Relaxed crystal structures

MnNi3Ga (I4/m), relaxed in r2SCAN:
{"group": "I4/m", "cell": {"a": 8.278, "c": 6.762}, "sites": [["Ni", "2a", 0, 0, 0], ["Ni", "2b", 0, 0, 0.5], ["Mn", "8h", 0.2106, 0.4043, 0], ["Ga", "8h", 0.2978, 0.0984, 0], ["Ni", "4d", 0, 0.5, 0.25], ["Ni", "16i", 0.0989, 0.1967, 0.2448]]}

MnNi3Ga (Cmmm), relaxed in r2SCAN:
{"group": "Cmmm", "cell": {"a": 3.639, "b": 18.35, "c": 3.464}, "sites": [["Ni", "2a", 0, 0, 0], ["Ga", "4i", 0, 0.406, 0], ["Mn", "4i", 0, 0.1998, 0], ["Ni", "2c", 0.5, 0, 0.5], ["Ni", "4j", 0, 0.0984, 0.5], ["Ni", "4j", 0, 0.301, 0.5]]}

Ni2MnSb (Fm-3m), relaxed in PBEsol:
{"group": "Fm-3m", "cell": {"a": 5.966}, "sites": [["Ni", "8c", 0.25, 0.25, 0.25], ["Mn", "4a", 0, 0, 0], ["Sb", "4b", 0.5, 0.5, 0.5]]}

MnNi2As (Fm-3m), relaxed in r2SCAN:
{"group": "Fm-3m", "cell": {"a": 5.813}, "sites": [["Ni", "8c", 0.25, 0.25, 0.25], ["Mn", "4a", 0, 0, 0], ["As", "4b", 0.5, 0.5, 0.5]]}
